Relaxed point defects in In2BiTe (R-3m)

Each is one defect in a periodic cell, named by the atoms that it adds and removes. Nearby atoms may have rearranged, and its site needn't be the most stable one. Unless it was free, the lattice is the bulk crystal's, which may come from another functional.

One interstitial H atom (Bi8HIn16Te8), relaxed in r2SCAN+rVV10 with the lattice free:
33
Lattice="8.7458 0.0566 0.0541 4.3235 -7.4914 -0.0005 -21.8762 12.3361 -14.7435" pbc="T T T"
Bi -15.362 8.591 -14.646
H -12.127 5.495 -13.811
In -13.135 9.88 -12.904
In -15.381 6.11 -12.85
In -17.513 9.829 -12.846
In -10.739 6.283 -12.722
Te -10.956 3.67 -11.037
Te -6.604 3.668 -10.975
Te -13.107 7.39 -11.034
Te -8.702 7.45 -10.894
In -6.631 1.175 -9.127
In -2.187 1.232 -9.113
In -8.774 4.892 -9.124
In -4.383 4.95 -9.123
Bi -2.268 -1.306 -7.33
Bi 2.116 -1.282 -7.275
Bi -4.424 2.422 -7.329
Bi -0.066 2.449 -7.294
In -6.662 3.641 -5.586
In -4.422 -0.068 -5.504
In -0.091 -0.058 -5.493
In -2.252 3.68 -5.496
Te -0.192 -2.617 -3.688
Te 4.295 -2.527 -3.652
Te 2.132 1.23 -3.655
Te -2.243 1.192 -3.641
In 1.907 -1.392 -2.019
In 4.37 -4.98 -1.776
In 8.709 -5.013 -1.684
In 6.496 -1.209 -1.688
Bi 4.05 -0.167 -0.072
Bi 2.189 -3.744 -0.021
Bi 0.004 0.007 -0.017
